Relaxed structures: P-4m2 InGaP2(112) [zincblende (110)] on P-4m2 Si3Ge(112) [diamond structure (110)]

1 cell of InGaP2(112) on 1 of Si3Ge(112), with [1-10] along [1-10]; the film is strained by −2.9% and −3.3% in the plane and +2.3% along its normal. The learned potential PET-MAD placed the film on the substrate, for up to three pairs of terminations. DFT then relaxed up to 6 Å on each side of the interface, with the rest of the substrate held and the rest of the film rigid, and the same atoms of each slab alone.

The strained slab of P-4m2 InGaP2(112) [zincblende (110)] alone (11 Ga, 11 In and 22 P atoms), relaxed in r2SCAN+rVV10:
44
Lattice="5.4703 0 0 0 7.7543 0 0 0 34.56" pbc="T T F"
P 3.124 5.677 6.678
P 3.372 2.016 6.875
In 2.006 0.015 7.378
Ga 2.064 3.807 7.471
In 4.343 5.796 8.929
Ga 4.384 1.907 9.026
P 0.327 3.772 9.009
P 0.324 0.054 9.205
P 3.067 1.861 11.018
In 1.642 3.896 11.153
P 3.114 5.895 11.174
Ga 1.678 7.737 11.154
P 0.327 7.689 13.083
In 4.361 1.955 13.177
Ga 4.391 5.834 13.175
P 0.326 3.976 13.269
P 3.062 5.776 15.134
In 1.626 0.042 15.228
Ga 1.655 3.921 15.226
P 3.061 2.063 15.32
P 0.327 3.863 17.184
Ga 4.391 2.007 17.276
In 4.361 5.883 17.279
P 0.326 0.15 17.37
P 3.062 1.949 19.235
Ga 1.655 0.094 19.327
In 1.626 3.969 19.329
P 3.061 5.991 19.421
P 0.327 0.036 21.286
In 4.361 2.056 21.38
Ga 4.391 5.935 21.378
P 0.326 4.078 21.472
In 1.637 0.123 23.401
Ga 1.687 4.031 23.394
P 3.11 5.879 23.367
P 3.07 2.151 23.534
P 0.32 3.961 25.336
Ga 4.399 2.1 25.519
P 0.342 0.242 25.552
In 4.351 5.979 25.605
Ga 2.072 0.212 27.1
In 1.998 4.004 27.155
P 3.368 2.016 27.67
P 3.13 6.081 27.864
